Relaxed structures from a DFT study of OH adsorbed on Si-terminated Mo3Si(110)

They can include metastable forms and reference structures, such as a clean host or a free molecule. Learned potentials proposed many of the starting structures, and made any amorphous part.

A slab (HMo48OSi24), relaxed in rev-vdW-DF2 with the first 32 atoms held:
74
Lattice="11.9807 0 0 -3.9936 11.2955 0 0 0 22.5" pbc="T T F"
Si 5.99 0 6
Si 9.984 1.412 6
Si 1.997 2.824 6
Si 5.99 4.236 6
Si -1.997 5.648 6
Si 1.997 7.06 6
Si 5.99 8.472 6
Si -1.997 9.884 6
Mo 0.499 0.706 6.865
Mo 3.494 0.706 6.865
Mo -0.499 3.53 6.865
Mo 8.486 3.53 6.865
Mo 4.493 6.354 6.865
Mo 7.488 6.354 6.865
Mo 0.499 9.178 6.865
Mo 3.494 9.178 6.865
Mo 7.987 0.706 7.729
Mo 5.99 2.118 7.729
Mo 3.994 3.53 7.729
Mo 1.997 4.942 7.729
Mo 0 6.354 7.729
Mo -1.997 7.766 7.729
Mo 7.987 9.178 7.729
Mo 5.99 10.589 7.729
Mo 1.498 2.118 8.594
Mo 10.483 2.118 8.594
Mo 6.489 4.942 8.594
Mo 9.485 4.942 8.594
Mo 2.496 7.766 8.594
Mo 5.491 7.766 8.594
Mo -1.498 10.589 8.594
Mo 1.498 10.589 8.594
Si 0.002 0.01 9.442
Si 3.993 1.398 9.433
Si 7.994 2.834 9.434
Si -0.008 4.221 9.435
Si 4.003 5.662 9.434
Si 7.983 7.051 9.438
Si 0.01 8.488 9.446
Si 3.981 9.872 9.441
Mo 9.433 0.617 10.325
Mo 6.546 0.787 10.32
Mo 5.431 3.444 10.319
Mo 2.557 3.622 10.318
Mo 1.438 6.273 10.316
Mo -1.432 6.438 10.31
Mo -2.556 9.114 10.338
Mo 6.535 9.265 10.314
Mo 2.015 0.727 11.111
Mo 0.008 2.12 11.159
Mo 9.984 3.528 11.161
Mo 7.983 4.931 11.155
Mo 5.983 6.346 11.16
Mo 3.995 7.762 11.162
Mo 1.995 9.173 11.17
Mo -0.003 10.591 11.182
Mo 8.424 7.663 12.041
Mo 4.45 2.052 12.108
Mo 7.537 2.184 12.102
Mo 0.456 4.879 12.098
Mo 3.539 5.006 12.104
Mo -0.468 7.818 12.128
Mo 4.452 10.513 12.112
Mo 7.54 10.706 12.097
Si 6.047 0.061 12.692
Si 9.938 1.353 12.698
Si 2.046 2.879 12.685
Si 5.943 4.168 12.69
Si -1.952 5.707 12.679
Si 1.949 6.997 12.691
Si 6.055 8.541 12.693
Si -1.992 9.8 12.733
O -2.963 10.52 14.002
H 1.319 0.131 14.24

A slab (HMo48OSi24), relaxed in rev-vdW-DF2 with the first 32 atoms held:
74
Lattice="11.9807 0 0 -3.9936 11.2955 0 0 0 22.5" pbc="T T F"
Si 5.99 0 6
Si 9.984 1.412 6
Si 1.997 2.824 6
Si 5.99 4.236 6
Si -1.997 5.648 6
Si 1.997 7.06 6
Si 5.99 8.472 6
Si -1.997 9.884 6
Mo 0.499 0.706 6.865
Mo 3.494 0.706 6.865
Mo -0.499 3.53 6.865
Mo 8.486 3.53 6.865
Mo 4.493 6.354 6.865
Mo 7.488 6.354 6.865
Mo 0.499 9.178 6.865
Mo 3.494 9.178 6.865
Mo 7.987 0.706 7.729
Mo 5.99 2.118 7.729
Mo 3.994 3.53 7.729
Mo 1.997 4.942 7.729
Mo 0 6.354 7.729
Mo -1.997 7.766 7.729
Mo 7.987 9.178 7.729
Mo 5.99 10.589 7.729
Mo 1.498 2.118 8.594
Mo 10.483 2.118 8.594
Mo 6.489 4.942 8.594
Mo 9.485 4.942 8.594
Mo 2.496 7.766 8.594
Mo 5.491 7.766 8.594
Mo -1.498 10.589 8.594
Mo 1.498 10.589 8.594
Si 0.006 0.016 9.436
Si 3.985 1.4 9.438
Si 7.995 2.837 9.437
Si -0.008 4.219 9.439
Si 4.003 5.66 9.437
Si 0.013 8.482 9.436
Si 3.98 9.87 9.439
Si 7.983 7.054 9.45
Mo 9.42 0.624 10.316
Mo 6.547 0.791 10.318
Mo 5.431 3.445 10.321
Mo 2.557 3.613 10.318
Mo 1.442 6.265 10.316
Mo -1.436 6.432 10.308
Mo -2.542 9.113 10.333
Mo 6.543 9.262 10.307
Mo 2 0.696 11.155
Mo 0.001 2.113 11.162
Mo 9.985 3.531 11.163
Mo 7.986 4.939 11.163
Mo 5.987 6.352 11.163
Mo 3.994 7.767 11.163
Mo 1.992 9.178 11.162
Mo -0.01 10.589 11.156
Mo 4.447 2.053 12.11
Mo 7.531 2.178 12.109
Mo 0.451 4.873 12.105
Mo 3.537 5.003 12.109
Mo 8.461 7.73 12.076
Mo -0.459 7.832 12.075
Mo 4.444 10.522 12.105
Mo 7.537 10.649 12.075
Si 6.033 0.06 12.687
Si 9.941 1.344 12.683
Si 2.039 2.884 12.687
Si 5.945 4.171 12.692
Si -1.952 5.723 12.685
Si 1.947 6.996 12.683
Si 6.046 8.539 12.685
Si -2.016 9.857 12.839
O -1.834 10.126 14.489
H -1.296 10.904 14.72

A slab (HMo48OSi24), relaxed in rev-vdW-DF2 with the first 32 atoms held:
74
Lattice="11.9807 0 0 -3.9936 11.2955 0 0 0 22.5" pbc="T T F"
Si 5.99 0 6
Si 9.984 1.412 6
Si 1.997 2.824 6
Si 5.99 4.236 6
Si -1.997 5.648 6
Si 1.997 7.06 6
Si 5.99 8.472 6
Si -1.997 9.884 6
Mo 0.499 0.706 6.865
Mo 3.494 0.706 6.865
Mo -0.499 3.53 6.865
Mo 8.486 3.53 6.865
Mo 4.493 6.354 6.865
Mo 7.488 6.354 6.865
Mo 0.499 9.178 6.865
Mo 3.494 9.178 6.865
Mo 7.987 0.706 7.729
Mo 5.99 2.118 7.729
Mo 3.994 3.53 7.729
Mo 1.997 4.942 7.729
Mo 0 6.354 7.729
Mo -1.997 7.766 7.729
Mo 7.987 9.178 7.729
Mo 5.99 10.589 7.729
Mo 1.498 2.118 8.594
Mo 10.483 2.118 8.594
Mo 6.489 4.942 8.594
Mo 9.485 4.942 8.594
Mo 2.496 7.766 8.594
Mo 5.491 7.766 8.594
Mo -1.498 10.589 8.594
Mo 1.498 10.589 8.594
Si 0.004 0.005 9.45
Si 3.983 1.399 9.438
Si 7.995 2.841 9.438
Si -0.008 4.222 9.438
Si 4.002 5.659 9.438
Si 7.98 7.044 9.435
Si 0.013 8.485 9.438
Si 3.981 9.872 9.435
Mo 9.423 0.627 10.308
Mo 6.545 0.795 10.317
Mo 5.43 3.447 10.317
Mo 2.556 3.615 10.323
Mo 1.44 6.269 10.317
Mo -1.433 6.436 10.317
Mo -2.55 9.093 10.308
Mo 6.536 9.243 10.335
Mo 2 0.708 11.164
Mo 0.001 2.121 11.164
Mo 9.983 3.529 11.163
Mo 7.986 4.946 11.161
Mo 5.987 6.363 11.156
Mo 4.003 7.765 11.156
Mo 2.001 9.178 11.162
Mo -0.001 10.588 11.163
Mo 4.451 2.059 12.109
Mo 7.536 2.186 12.105
Mo 0.457 4.883 12.109
Mo 3.542 5.009 12.111
Mo 8.436 7.703 12.073
Mo -0.451 7.834 12.105
Mo 4.451 10.521 12.073
Mo 7.516 10.63 12.073
Si 6.039 0.063 12.683
Si 9.939 1.336 12.685
Si 2.044 2.89 12.692
Si 5.949 4.176 12.685
Si -1.953 5.715 12.683
Si 1.954 7.001 12.685
Si -2.054 9.816 12.686
Si 5.994 8.478 12.834
O 5.761 8.139 14.469
H 6.183 8.772 15.075

A slab (HMo48OSi24), relaxed in rev-vdW-DF2 with the first 32 atoms held:
74
Lattice="11.9807 0 0 -3.9936 11.2955 0 0 0 22.5" pbc="T T F"
Si 5.99 0 6
Si 9.984 1.412 6
Si 1.997 2.824 6
Si 5.99 4.236 6
Si -1.997 5.648 6
Si 1.997 7.06 6
Si 5.99 8.472 6
Si -1.997 9.884 6
Mo 0.499 0.706 6.865
Mo 3.494 0.706 6.865
Mo -0.499 3.53 6.865
Mo 8.486 3.53 6.865
Mo 4.493 6.354 6.865
Mo 7.488 6.354 6.865
Mo 0.499 9.178 6.865
Mo 3.494 9.178 6.865
Mo 7.987 0.706 7.729
Mo 5.99 2.118 7.729
Mo 3.994 3.53 7.729
Mo 1.997 4.942 7.729
Mo 0 6.354 7.729
Mo -1.997 7.766 7.729
Mo 7.987 9.178 7.729
Mo 5.99 10.589 7.729
Mo 1.498 2.118 8.594
Mo 10.483 2.118 8.594
Mo 6.489 4.942 8.594
Mo 9.485 4.942 8.594
Mo 2.496 7.766 8.594
Mo 5.491 7.766 8.594
Mo -1.498 10.589 8.594
Mo 1.498 10.589 8.594
Si 0.009 0.014 9.435
Si 3.989 1.403 9.433
Si 7.996 2.842 9.447
Si -0.012 4.224 9.442
Si 3.997 5.655 9.442
Si 7.985 7.047 9.432
Si 0.007 8.482 9.434
Si 3.987 9.869 9.435
Mo 9.426 0.624 10.317
Mo 6.558 0.789 10.311
Mo 5.43 3.461 10.341
Mo 2.543 3.618 10.318
Mo 1.448 6.264 10.324
Mo -1.439 6.436 10.321
Mo -2.557 9.091 10.32
Mo 6.55 9.268 10.315
Mo 6.006 6.368 11.121
Mo 1.987 0.698 11.156
Mo 0.001 2.114 11.165
Mo 9.983 3.525 11.17
Mo 7.992 4.949 11.178
Mo 4.001 7.768 11.157
Mo 1.997 9.175 11.159
Mo -0.004 10.579 11.153
Mo 4.416 1.992 12.03
Mo 7.516 2.175 12.128
Mo 0.459 4.865 12.113
Mo 3.563 5.068 12.095
Mo 8.442 7.701 12.111
Mo -0.449 7.833 12.102
Mo 4.449 10.525 12.1
Mo 7.53 10.65 12.107
Si 6.036 0.057 12.681
Si 9.933 1.348 12.691
Si 2.067 2.897 12.699
Si 6.008 4.186 12.723
Si -1.936 5.711 12.692
Si 1.953 6.999 12.696
Si 6.037 8.524 12.682
Si -2.045 9.815 12.689
O 5.009 4.836 14.011
H 4.675 4.152 14.624

A slab (HMo48OSi24), relaxed in rev-vdW-DF2 with the first 32 atoms held:
74
Lattice="11.9807 0 0 -3.9936 11.2955 0 0 0 22.5" pbc="T T F"
Si 5.99 0 6
Si 9.984 1.412 6
Si 1.997 2.824 6
Si 5.99 4.236 6
Si -1.997 5.648 6
Si 1.997 7.06 6
Si 5.99 8.472 6
Si -1.997 9.884 6
Mo 0.499 0.706 6.865
Mo 3.494 0.706 6.865
Mo -0.499 3.53 6.865
Mo 8.486 3.53 6.865
Mo 4.493 6.354 6.865
Mo 7.488 6.354 6.865
Mo 0.499 9.178 6.865
Mo 3.494 9.178 6.865
Mo 7.987 0.706 7.729
Mo 5.99 2.118 7.729
Mo 3.994 3.53 7.729
Mo 1.997 4.942 7.729
Mo 0 6.354 7.729
Mo -1.997 7.766 7.729
Mo 7.987 9.178 7.729
Mo 5.99 10.589 7.729
Mo 1.498 2.118 8.594
Mo 10.483 2.118 8.594
Mo 6.489 4.942 8.594
Mo 9.485 4.942 8.594
Mo 2.496 7.766 8.594
Mo 5.491 7.766 8.594
Mo -1.498 10.589 8.594
Mo 1.498 10.589 8.594
Si 0.013 0.013 9.438
Si 3.981 1.4 9.435
Si 7.991 2.829 9.449
Si -0.01 4.223 9.437
Si 4.001 5.664 9.438
Si 7.979 7.046 9.438
Si 0.008 8.483 9.438
Si 3.986 9.868 9.435
Mo 9.431 0.621 10.308
Mo 6.536 0.772 10.336
Mo 5.428 3.452 10.308
Mo 2.551 3.619 10.317
Mo 1.436 6.271 10.317
Mo -1.437 6.439 10.322
Mo -2.553 9.092 10.317
Mo 6.555 9.26 10.317
Mo 2.001 0.706 11.161
Mo -0.001 2.116 11.162
Mo 9.986 3.532 11.164
Mo 7.988 4.945 11.165
Mo 5.99 6.353 11.163
Mo 3.992 7.769 11.161
Mo 1.993 9.186 11.156
Mo 0.01 10.59 11.156
Mo 4.449 2.051 12.074
Mo 7.518 2.161 12.072
Mo 0.456 4.883 12.109
Mo 3.541 5.01 12.106
Mo 8.444 7.708 12.109
Mo -0.453 7.833 12.111
Mo 4.441 10.528 12.075
Mo 7.536 10.657 12.106
Si 9.928 1.345 12.685
Si 2.044 2.887 12.682
Si 5.944 4.16 12.686
Si -1.951 5.715 12.693
Si 1.955 7 12.686
Si 6.032 8.539 12.683
Si -2.039 9.826 12.685
Si 5.994 0.005 12.833
O 1.75 10.982 14.47
H 6.186 0.311 15.071
